Relaxed structures from a DFT study of an O vacancy near the interface of amorphous HfO2 on amorphous In3GaZn2O8

They can include metastable forms and reference structures, such as a clean host or a free molecule. Learned potentials proposed many of the starting structures, and made any amorphous part.

A reaction's end (Ga10H2Hf40In30O159Zn20, charge +2), relaxed in r2SCAN:
261
Lattice="11 0 0 0 11 0 0 0 26.6804" pbc="T T T"
O 7.955 0.893 0.017
In 1.707 9.307 0.234
O 4.388 5.766 0.32
Ga 0.86 4.083 0.728
O 3.468 8.322 0.699
H 4.94 0.174 0.927
O 10.526 5.415 0.908
In 9.646 1.82 0.958
Zn 5.021 1.894 1.14
O 0.351 7.842 1.149
Zn 6.789 7.103 1.226
O 7.016 5.168 1.411
O 8.75 7.365 1.578
O 7.456 9.751 1.551
In 9.769 9.366 1.797
O 0.574 2.664 1.946
O 1.961 5.077 1.943
O 0.789 10.237 1.93
In 4.747 9.54 1.996
In 3.667 6.521 2.084
H 7.234 9.04 2.171
In 1.812 1.014 2.287
In 8.892 5.284 2.342
Ga 0.74 6.465 2.385
O 9.305 0.37 2.49
Zn 7.304 0.51 2.479
O 3.558 2.183 2.475
O 6.374 2.257 2.603
Zn 5.946 4.105 2.577
O 9.128 3.205 2.747
O 5.419 7.638 2.682
O 3.138 10.445 3.062
Zn 3.032 3.857 3.312
O 2.132 7.347 3.256
O 4.606 5.074 3.471
O 5.81 10.669 3.547
O 10.519 5.928 3.654
In 1.561 9.222 3.772
Zn 4.337 0.905 3.887
O 10.306 9.083 3.901
Zn 7.811 2.536 4.045
In 10.984 3.456 4.004
O 7.881 5.629 4.229
O 0.708 1.294 4.264
In 9.952 0.123 4.555
In 5.772 6.638 4.654
In 9.245 7.378 4.685
O 7.303 8.166 4.719
O 1.854 3.994 4.79
O 8.003 0.725 4.922
In 6.648 9.953 5.378
O 3.514 1.366 5.509
O 9.748 3.656 5.627
O 7.025 3.136 5.716
O 3.84 6.955 5.654
O 1.851 9.283 5.809
Ga 8.054 4.7 5.889
In 2.615 5.306 6.237
In 1.557 1.182 6.26
O 6.328 5.595 6.364
O 4.757 9.725 6.356
O 10.683 0.06 6.522
O 9.863 7.977 6.559
Ga 3.373 8.48 6.573
Ga 4.26 0.426 6.939
Zn 5.482 3.606 6.911
In 7.622 1.458 6.996
Zn 0.314 9.173 7.012
O 7.504 10.377 7.215
O 5.566 1.588 7.431
O 8.839 5.342 7.447
O 3.829 4.289 7.52
O 0.997 5.571 7.455
In 10.578 4.003 7.675
O 2.721 0.303 7.903
O 0.863 2.291 7.923
Ga 9.136 7.081 7.96
O 9.095 2.352 8.082
Zn 6.326 6.101 8.19
O 2.86 8.096 8.3
In 10.314 0.595 8.576
O 7.524 7.583 8.749
O 6.335 4.109 8.794
O 0.495 9.777 8.871
Zn 1.46 6.734 8.987
In 7.03 9.697 9.111
O 10.415 7.047 9.289
Zn 2.116 1.97 9.382
Zn 5.422 1.331 9.459
In 2.63 9.814 9.541
In 4.311 4.478 9.592
O 4.979 10.396 9.585
O 7.298 1.224 9.682
O 9.056 10.05 9.736
In 8.019 3.391 9.757
O 10.051 4.268 9.8
O 5.267 6.444 9.838
O 3.982 2.458 9.887
O 2.636 5.665 10.244
Ga 10.509 8.817 10.275
O 10.441 1.222 10.524
O 2.31 0.477 10.746
O 1.333 8.036 10.724
Ga 9.804 5.93 10.79
In 7.005 7.08 11.019
In 3.746 7.222 11.1
O 1.654 2.982 11.201
O 8.005 5.278 11.164
O 6.645 9.109 11.178
In 8.532 0.59 11.251
O 9.166 7.68 11.34
In 10.605 3.055 11.593
O 3.542 9.18 11.6
Ga 5.149 10.143 11.567
O 8.494 2.712 11.762
Zn 0.766 0.402 11.864
In 3.56 1.935 11.942
O 4.058 4.096 12.079
In 2.028 4.811 12.122
O 10.803 9.713 12.093
O 5.437 0.905 12.22
O 10.866 5.26 12.191
O 5.38 6.785 12.541
In 1.333 8.362 12.807
Zn 8.06 4.232 12.9
O 8.065 10.721 13.036
In 9.123 8.817 13.113
O 10.811 1.534 13.158
O 2.578 6.61 13.216
Ga 4.992 5.117 13.253
O 2.601 1.007 13.577
O 5.2 9.87 13.679
O 6.402 4.103 13.783
O 10.701 7.522 13.899
O 1.227 3.951 13.972
Zn 5.861 8.062 13.987
O 7.714 7.712 14.07
Hf 6.364 0.426 14.211
Zn 3.376 10.378 14.341
O 9.189 4.624 14.422
Hf 10.971 5.607 14.394
Zn 9.765 0.746 14.666
Hf 1.176 2.053 14.692
O 2.228 8.78 14.707
O 4.322 5.296 14.995
O 5.195 1.934 15.078
Hf 3.143 6.978 15.339
O 8.082 0.411 15.399
O 0.473 10.969 15.379
Zn 8.283 6.71 15.553
O 10.419 2.446 15.673
Hf 5.825 3.891 15.75
O 4.889 7.985 15.675
O 1.486 5.928 15.861
O 2.461 2.398 16.232
O 5.853 10.77 16.186
O 9.992 5.957 16.286
O 3.107 10.73 16.302
O 7.485 2.788 16.368
Hf 9.235 3.877 16.435
O 6.973 5.428 16.383
Hf 1.345 9.745 16.633
Hf 4.341 1.216 16.832
O 7.633 7.929 17.054
Hf 5.816 8.939 17.201
Hf 7.792 0.904 17.313
O 4.686 3.411 17.347
O 2.529 7.823 17.321
O 10.807 8.285 17.368
O 0.123 4.106 17.616
Hf 0.632 6.414 17.674
O 9.494 10.664 17.655
Hf 1.998 3.307 17.922
O 8.603 4.617 18.249
O 5.948 1.277 18.314
O 9.227 2.047 18.281
Hf 7.062 6.01 18.348
Hf 9.043 8.793 18.32
O 5.291 7.369 18.409
O 7.234 10.024 18.517
O 1.294 10.642 18.472
O 4.495 9.884 18.553
O 3.359 1.882 18.668
O 2.188 5.174 18.739
O 0.88 2.105 19.124
Hf 10.479 0.532 19.234
Hf 3.544 8.115 19.248
Hf 5.234 2.996 19.411
Hf 10.037 3.641 19.44
O 5.973 4.823 19.394
O 10.659 5.834 19.53
O 8.342 7.166 19.492
O 1.426 7.678 19.715
Hf 2.518 0.614 20.04
O 9.998 9.456 20.005
Hf 5.947 10.723 20.041
O 6.787 2.406 20.539
Hf 1.513 5.749 20.643
O 4.522 1.036 20.707
O 9.828 1.904 20.739
O 3.605 6.652 20.676
O 2.75 9.633 20.691
O 8.725 4.448 20.786
O 0.665 0.135 20.998
O 0.503 3.958 21.043
O 5.212 9.084 20.972
O 4.231 3.69 21.099
Hf 9.287 6.311 21.125
Hf 0.706 9.037 21.164
O 7.426 10.713 21.359
O 2.31 1.878 21.671
O 0.085 6.946 21.906
Hf 7.494 3.415 22.017
Hf 0.351 2.102 22.055
O 8.022 7.582 22.097
Hf 4.406 5.479 22.15
O 6.41 5.131 22.401
O 2.276 5.612 22.54
Hf 3.932 9.051 22.505
Hf 4.141 2.168 22.572
Hf 8.198 9.506 22.619
O 1.958 8.524 22.794
O 10.198 9.397 22.797
O 4.19 10.988 23.042
O 8.846 5.329 23.133
O 6.166 2.266 23.315
O 8.856 2.55 23.35
O 4.84 7.305 23.266
O 4.072 4.059 23.608
O 0.598 0.64 23.728
O 0.429 3.203 23.806
Hf 7.25 6.546 23.776
Hf 1.345 6.846 23.801
O 7.219 8.645 24.252
O 8.53 10.864 24.299
O 3.164 1.837 24.437
Hf 9.75 4.141 24.532
Hf 10.501 10.231 24.67
Hf 7.489 1.699 24.761
O 3.759 9.152 24.774
O 10.925 5.877 24.902
O 5.777 5.773 25.027
Hf 4.045 0.103 25.054
O 2.818 6.305 25.063
O 0.577 8.489 25.227
O 6.018 0.185 25.265
Hf 1.192 1.86 25.275
O 8.363 6.349 25.517
Hf 4.495 7.382 25.542
O 8.082 3.466 25.565
Hf 3.865 4.329 25.567
Hf 7.37 9.804 26
O 10.877 0.522 26.215
O 10.632 3.102 26.213
O 5.256 3.079 26.348
O 2.192 3.498 26.259
Zn 6.719 4.582 26.29
Hf 10.03 7.081 26.334
O 9.326 9.148 26.258
O 2.469 0.267 26.404
O 6.026 8.369 26.616

A reaction's end (Ga10H2Hf40In30O159Zn20, charge +2), relaxed in r2SCAN:
261
Lattice="11 0 0 0 11 0 0 0 26.6804" pbc="T T T"
In 1.814 9.235 0.228
O 4.36 5.743 0.315
H 5.24 0.469 0.72
Ga 0.848 4.091 0.742
H 4.499 0.624 0.831
O 3.613 8.325 0.751
O 10.517 5.437 0.921
In 9.668 1.794 0.961
O 0.418 7.812 1.128
O 6.654 10.056 1.23
Zn 5.114 2.53 1.3
O 7.034 5.227 1.439
Zn 6.873 7.236 1.361
O 8.801 7.45 1.634
In 9.852 9.337 1.805
O 0.616 2.592 1.895
O 0.846 10.212 1.91
In 1.951 0.98 1.979
O 1.919 5.053 2.016
In 3.694 6.444 2.114
In 4.91 9.423 2.19
In 8.923 5.265 2.334
O 9.193 0.242 2.446
Zn 7.22 0.475 2.41
Ga 0.75 6.487 2.431
O 3.594 2.223 2.476
O 6.419 2.326 2.713
O 9.192 3.154 2.731
O 5.445 7.51 2.792
O 3.245 10.475 2.947
Zn 6.256 4.285 2.976
O 2.169 7.375 3.251
Zn 3.034 3.828 3.398
O 4.584 5.024 3.546
O 10.46 5.997 3.674
O 5.842 10.693 3.701
In 1.659 9.291 3.751
Zn 4.363 0.946 3.884
O 10.4 9.088 3.913
In 0.022 3.305 3.987
Zn 7.917 2.448 4.099
O 7.677 5.367 4.12
O 0.74 1.226 4.237
In 9.995 0.088 4.551
In 9.325 7.434 4.72
O 1.825 3.937 4.847
In 5.73 6.604 4.75
O 7.354 8.042 4.857
O 8.083 0.68 4.991
In 6.718 9.895 5.43
O 3.534 1.342 5.516
O 9.735 3.599 5.573
O 3.819 6.919 5.71
O 7.028 3.067 5.753
O 1.907 9.302 5.794
Ga 8.036 4.644 5.867
In 1.578 1.185 6.254
In 2.611 5.259 6.281
O 6.334 5.536 6.404
O 4.797 9.671 6.392
O 10.723 0.055 6.536
O 9.913 8.02 6.595
Ga 3.384 8.465 6.604
Ga 4.275 0.382 6.935
Zn 5.488 3.548 6.945
In 7.634 1.418 7.04
Zn 0.384 9.193 7.027
O 8.891 5.369 7.346
O 7.542 10.337 7.261
O 5.574 1.537 7.457
O 3.835 4.245 7.548
O 0.989 5.556 7.471
In 10.571 3.984 7.656
O 2.736 0.283 7.903
O 0.881 2.293 7.918
Ga 9.152 7.084 7.954
O 9.111 2.347 8.091
Zn 6.348 6.072 8.22
O 2.843 8.088 8.319
In 10.338 0.587 8.58
O 6.347 4.09 8.816
O 7.54 7.554 8.758
O 0.513 9.774 8.896
Zn 1.45 6.72 9.003
In 7.039 9.665 9.145
O 10.415 7.038 9.295
Zn 2.129 1.972 9.381
Zn 5.427 1.302 9.479
In 4.322 4.464 9.619
In 2.641 9.816 9.555
O 4.987 10.37 9.607
O 7.31 1.208 9.688
In 8.025 3.366 9.775
O 10.037 4.269 9.788
O 9.067 10.037 9.753
O 3.995 2.442 9.9
O 5.272 6.434 9.851
O 2.64 5.654 10.245
Ga 10.515 8.806 10.285
O 10.449 1.222 10.523
O 1.329 8.014 10.741
O 2.314 0.479 10.75
Ga 9.798 5.923 10.791
In 7.004 7.062 11.051
In 3.738 7.218 11.099
O 1.657 2.983 11.196
O 8.004 5.263 11.177
O 6.649 9.091 11.204
In 8.551 0.577 11.26
O 9.166 7.67 11.346
In 10.61 3.054 11.592
O 3.535 9.174 11.609
Ga 5.149 10.129 11.587
O 8.5 2.698 11.775
Zn 0.771 0.398 11.869
In 3.559 1.93 11.95
O 4.058 4.093 12.079
In 2.025 4.808 12.126
O 10.803 9.71 12.098
O 5.439 0.902 12.222
O 10.863 5.251 12.189
O 5.365 6.784 12.548
In 1.328 8.357 12.815
Zn 8.057 4.219 12.909
O 8.069 10.717 13.046
In 9.12 8.811 13.115
O 10.806 1.531 13.155
O 2.568 6.603 13.224
Ga 4.983 5.116 13.258
O 2.592 1.001 13.577
O 5.196 9.869 13.678
O 6.394 4.102 13.783
O 10.694 7.518 13.902
O 1.22 3.944 13.97
Zn 5.856 8.06 13.993
O 7.705 7.693 14.053
Hf 6.356 0.433 14.213
Zn 3.369 10.373 14.342
O 9.188 4.616 14.422
Hf 10.967 5.602 14.394
Zn 9.753 0.742 14.66
Hf 1.165 2.046 14.694
O 2.22 8.779 14.707
O 4.311 5.296 14.997
O 5.183 1.94 15.075
Hf 3.132 6.978 15.343
O 8.069 0.424 15.401
O 0.456 10.962 15.373
Zn 8.277 6.715 15.553
O 10.411 2.441 15.672
O 4.878 7.987 15.672
Hf 5.815 3.897 15.75
O 1.478 5.923 15.862
O 2.449 2.403 16.229
O 5.836 10.775 16.176
O 9.983 5.962 16.28
O 3.088 10.738 16.294
O 7.473 2.798 16.368
Hf 9.23 3.877 16.432
O 6.956 5.442 16.376
Hf 1.332 9.748 16.635
Hf 4.324 1.22 16.828
O 7.625 7.944 17.042
Hf 5.804 8.949 17.194
Hf 7.78 0.915 17.314
O 4.667 3.418 17.339
O 2.511 7.834 17.315
O 10.79 8.295 17.369
O 0.111 4.114 17.611
Hf 0.619 6.425 17.669
O 9.479 10.676 17.659
Hf 1.986 3.319 17.916
O 8.59 4.631 18.239
O 5.933 1.284 18.305
O 9.218 2.064 18.269
Hf 7.049 6.024 18.339
Hf 9.027 8.802 18.323
O 5.279 7.387 18.405
O 4.474 9.906 18.53
O 7.218 10.034 18.51
O 1.274 10.654 18.469
O 3.344 1.891 18.661
O 2.175 5.186 18.732
O 0.867 2.118 19.123
Hf 10.463 0.548 19.23
Hf 3.536 8.141 19.253
Hf 5.221 3.012 19.397
Hf 10.02 3.663 19.434
O 5.956 4.839 19.377
O 10.648 5.854 19.519
O 8.328 7.177 19.48
O 1.419 7.699 19.715
Hf 2.494 0.633 20.037
O 9.972 9.468 20.02
Hf 5.924 10.737 20.024
O 6.78 2.427 20.515
Hf 1.5 5.771 20.633
O 4.503 1.052 20.701
O 9.803 1.922 20.728
O 3.595 6.666 20.667
O 2.727 9.657 20.692
O 8.711 4.471 20.777
O 5.168 9.087 20.93
O 0.64 0.156 20.995
O 0.484 3.979 21.033
O 4.22 3.708 21.078
Hf 9.276 6.335 21.125
Hf 0.693 9.056 21.173
O 7.392 10.73 21.344
O 2.284 1.898 21.666
O 0.08 6.97 21.899
Hf 0.319 2.131 22.042
Hf 7.467 3.441 21.999
Hf 4.401 5.502 22.136
O 8.018 7.616 22.072
O 6.403 5.173 22.367
Hf 4.122 2.186 22.549
O 2.263 5.636 22.527
Hf 3.929 9.06 22.496
Hf 8.22 9.541 22.593
O 1.962 8.548 22.802
O 10.224 9.417 22.824
O 4.176 10.994 23.037
O 8.834 5.39 23.107
O 6.138 2.292 23.281
O 8.839 2.601 23.34
O 4.842 7.337 23.252
O 4.028 4.062 23.561
O 0.558 0.688 23.72
O 0.399 3.262 23.789
Hf 7.216 6.601 23.767
Hf 1.352 6.866 23.795
O 7.2 8.701 24.168
O 8.53 10.903 24.284
O 3.117 1.847 24.432
Hf 9.696 4.221 24.53
Hf 10.48 10.279 24.694
Hf 7.473 1.762 24.759
O 3.736 9.169 24.833
O 10.935 5.916 24.912
Hf 4.029 0.131 25.036
O 5.728 5.739 24.965
O 2.819 6.312 25.045
Hf 1.142 1.966 25.219
O 5.984 0.233 25.266
O 0.565 8.531 25.254
O 8.028 3.562 25.51
Hf 3.856 4.363 25.513
O 8.391 6.355 25.486
Hf 4.524 7.387 25.585
Hf 7.318 9.823 25.982
O 10.947 0.571 26.223
O 5.292 3.128 26.246
O 10.602 3.159 26.205
O 2.193 3.527 26.27
Zn 6.721 4.711 26.315
Hf 10.037 7.113 26.329
O 9.291 9.199 26.311
O 6.218 8.107 26.436
O 2.568 0.272 26.551
O 8.01 1.006 26.628

A reaction's end (Ga10H2Hf40In30O159Zn20, charge +2), relaxed in r2SCAN:
261
Lattice="11 0 0 0 11 0 0 0 26.6804" pbc="T T T"
O 4.325 5.748 0.288
In 1.694 9.243 0.26
H 4.482 0.453 0.66
Ga 0.79 4.094 0.735
O 3.545 8.379 0.676
O 10.454 5.438 0.914
In 9.572 1.833 0.962
Zn 4.789 2.004 1.146
O 0.349 7.826 1.145
O 6.671 9.978 1.163
O 6.996 5.266 1.409
Zn 6.821 7.301 1.457
O 8.751 7.454 1.695
In 9.761 9.338 1.817
O 0.464 2.661 1.938
O 1.902 5.078 1.949
O 0.746 10.252 1.918
In 3.65 6.522 2.053
In 4.809 9.551 2.07
Zn 7.139 0.482 2.264
O 9.113 0.255 2.425
In 1.715 1.036 2.376
In 8.845 5.274 2.357
Ga 0.707 6.463 2.409
O 3.419 2.235 2.541
Zn 5.908 4.141 2.49
O 6.241 2.266 2.565
O 9.031 3.173 2.77
O 5.346 7.617 2.766
O 3.118 10.463 3.017
O 2.117 7.363 3.224
Zn 2.964 3.922 3.365
O 4.568 5.065 3.451
O 5.767 10.746 3.615
O 10.484 5.906 3.661
In 1.565 9.23 3.782
Zn 4.295 0.964 3.886
O 10.312 9.079 3.924
Zn 7.649 2.453 4.003
In 10.899 3.47 4.021
O 7.852 5.632 4.245
O 0.604 1.294 4.268
In 9.872 0.096 4.545
In 5.716 6.613 4.69
In 9.189 7.384 4.676
O 1.77 3.991 4.828
O 7.244 8.137 4.82
O 7.974 0.73 4.961
In 6.612 9.962 5.385
O 3.428 1.349 5.508
O 6.982 3.12 5.706
O 9.716 3.675 5.667
O 3.781 6.928 5.674
O 1.831 9.283 5.817
Ga 8.021 4.676 5.89
In 1.491 1.174 6.275
In 2.565 5.285 6.279
O 6.276 5.552 6.379
O 4.717 9.715 6.367
O 10.638 0.045 6.518
O 9.848 7.949 6.552
Ga 3.344 8.465 6.587
Ga 4.204 0.416 6.926
Zn 5.445 3.597 6.907
In 7.585 1.459 7.008
Zn 0.278 9.164 7.006
O 7.471 10.375 7.23
O 5.519 1.571 7.416
O 3.784 4.25 7.537
O 8.774 5.329 7.474
O 0.956 5.567 7.494
In 10.539 3.999 7.693
O 2.682 0.302 7.918
O 0.822 2.281 7.94
Ga 9.113 7.068 7.957
O 9.063 2.343 8.096
Zn 6.337 6.072 8.204
O 2.841 8.084 8.313
In 10.277 0.58 8.576
O 6.309 4.085 8.801
O 7.506 7.574 8.758
O 0.467 9.768 8.868
Zn 1.44 6.735 9.01
In 6.997 9.679 9.112
O 10.387 7.041 9.294
Zn 5.388 1.307 9.439
Zn 2.102 1.953 9.38
In 2.605 9.801 9.547
In 4.297 4.463 9.598
O 4.942 10.378 9.603
O 7.263 1.221 9.685
O 9.028 10.039 9.742
In 7.994 3.381 9.768
O 10.032 4.256 9.811
O 3.964 2.442 9.895
O 5.266 6.424 9.854
O 2.633 5.664 10.251
Ga 10.487 8.808 10.275
O 10.417 1.209 10.526
O 1.315 8.036 10.718
O 2.301 0.462 10.759
Ga 9.793 5.922 10.792
In 7.002 7.076 11.03
In 3.756 7.211 11.112
In 8.5 0.58 11.243
O 1.647 2.969 11.205
O 7.995 5.268 11.169
O 6.623 9.099 11.177
O 9.154 7.671 11.351
In 10.598 3.042 11.589
O 3.519 9.163 11.631
Ga 5.129 10.129 11.58
Zn 0.745 0.393 11.848
O 8.486 2.697 11.77
In 3.561 1.919 11.945
O 4.062 4.085 12.08
In 2.031 4.8 12.116
O 10.798 9.706 12.095
O 5.436 0.888 12.235
O 10.871 5.254 12.185
O 5.389 6.783 12.562
In 1.356 8.376 12.8
Zn 8.067 4.226 12.9
O 8.054 10.703 13.027
In 9.132 8.811 13.118
O 10.833 1.526 13.162
Ga 5 5.106 13.249
O 2.591 6.608 13.206
O 2.638 1.005 13.606
O 5.21 9.852 13.69
O 6.412 4.097 13.785
O 10.721 7.528 13.89
O 1.246 3.949 13.97
Zn 5.872 8.049 14.027
O 7.725 7.704 14.074
Hf 6.384 0.4 14.212
O 9.213 4.615 14.404
Hf 10.992 5.611 14.37
Zn 3.397 10.371 14.372
Zn 9.803 0.732 14.668
Hf 1.201 2.051 14.688
O 2.245 8.782 14.713
O 4.347 5.292 14.998
O 5.226 1.928 15.079
Hf 3.177 6.979 15.325
O 8.124 0.366 15.391
O 0.528 10.98 15.39
Zn 8.304 6.713 15.555
O 10.437 2.428 15.672
Hf 5.85 3.885 15.746
O 4.908 7.992 15.719
O 1.514 5.93 15.828
O 2.494 2.366 16.234
O 5.878 10.752 16.193
O 7.517 2.772 16.343
O 10.017 5.951 16.262
Hf 9.258 3.87 16.406
O 7.012 5.41 16.376
O 3.171 10.681 16.36
Hf 1.364 9.74 16.647
Hf 4.376 1.21 16.817
O 7.668 7.923 17.06
Hf 7.86 0.892 17.294
O 2.547 7.801 17.307
O 10.852 8.262 17.333
Hf 5.87 8.947 17.264
O 4.69 3.421 17.352
O 0.174 4.105 17.582
Hf 0.644 6.375 17.633
O 9.588 10.657 17.649
Hf 2.042 3.281 17.921
O 8.665 4.612 18.22
O 5.992 1.288 18.281
O 9.25 2.028 18.297
Hf 7.106 5.991 18.342
Hf 9.106 8.787 18.309
O 5.328 7.303 18.395
O 7.308 10.051 18.494
O 1.393 10.594 18.507
O 3.402 1.847 18.676
O 2.228 5.175 18.71
O 4.64 9.792 18.747
O 0.898 2.083 19.079
Hf 3.534 8.053 19.166
Hf 10.525 0.501 19.274
Hf 5.239 2.978 19.391
Hf 10.1 3.632 19.41
O 6.097 4.742 19.417
O 10.706 5.841 19.51
O 8.378 7.156 19.468
O 1.486 7.694 19.75
O 10.141 9.376 19.948
Hf 2.629 0.537 20.058
Hf 6.239 10.966 20.117
O 6.806 2.238 20.503
Hf 1.557 5.75 20.614
O 3.707 6.637 20.613
O 4.577 1.032 20.745
O 9.912 1.922 20.728
O 8.767 4.434 20.746
O 2.98 9.567 20.755
O 0.76 0.094 21.004
O 0.565 3.966 21.008
O 7.987 10.869 21.034
O 4.281 3.682 21.079
Hf 9.328 6.319 21.117
Hf 0.758 9.017 21.21
O 2.351 1.875 21.642
O 5.844 9.547 21.596
Hf 7.512 3.395 21.917
O 0.132 6.958 21.901
Hf 0.402 2.115 22.044
O 8.026 7.575 22.039
Hf 4.439 5.486 22.135
O 6.45 5.099 22.353
O 2.319 5.645 22.498
Hf 8.023 9.539 22.458
Hf 4.133 2.185 22.596
Hf 4.088 9.138 22.58
O 10.097 9.381 22.755
O 2.022 8.576 22.86
O 4.109 0.091 23.149
O 8.901 5.391 23.057
O 4.87 7.293 23.204
O 6.202 2.23 23.254
O 8.888 2.596 23.265
O 4.067 4.051 23.571
O 0.53 0.657 23.693
Hf 7.239 6.548 23.734
O 0.419 3.237 23.782
Hf 1.38 6.877 23.771
O 7.108 8.63 24.149
O 8.424 10.84 24.229
O 3.114 1.926 24.509
Hf 9.744 4.241 24.494
Hf 10.42 10.232 24.589
Hf 7.586 1.777 24.657
O 3.934 9.185 24.767
O 5.747 5.711 24.94
O 10.979 5.894 24.913
O 2.825 6.297 25.018
Hf 3.89 0.168 25.149
O 0.502 8.501 25.229
Hf 1.061 1.892 25.269
O 5.972 0.311 25.38
O 8.019 3.603 25.398
O 8.421 6.351 25.431
Hf 3.791 4.31 25.532
Hf 4.546 7.341 25.532
Hf 7.322 9.653 25.926
O 10.665 0.595 26.134
O 2.197 0.167 26.217
O 10.555 3.166 26.195
H 6.178 0.709 26.262
O 2.125 3.483 26.293
Zn 6.681 4.65 26.298
Hf 10.04 7.084 26.302
O 9.245 9.145 26.288
O 5.214 3.166 26.377
O 6.219 8.012 26.441
O 7.87 1.122 26.631
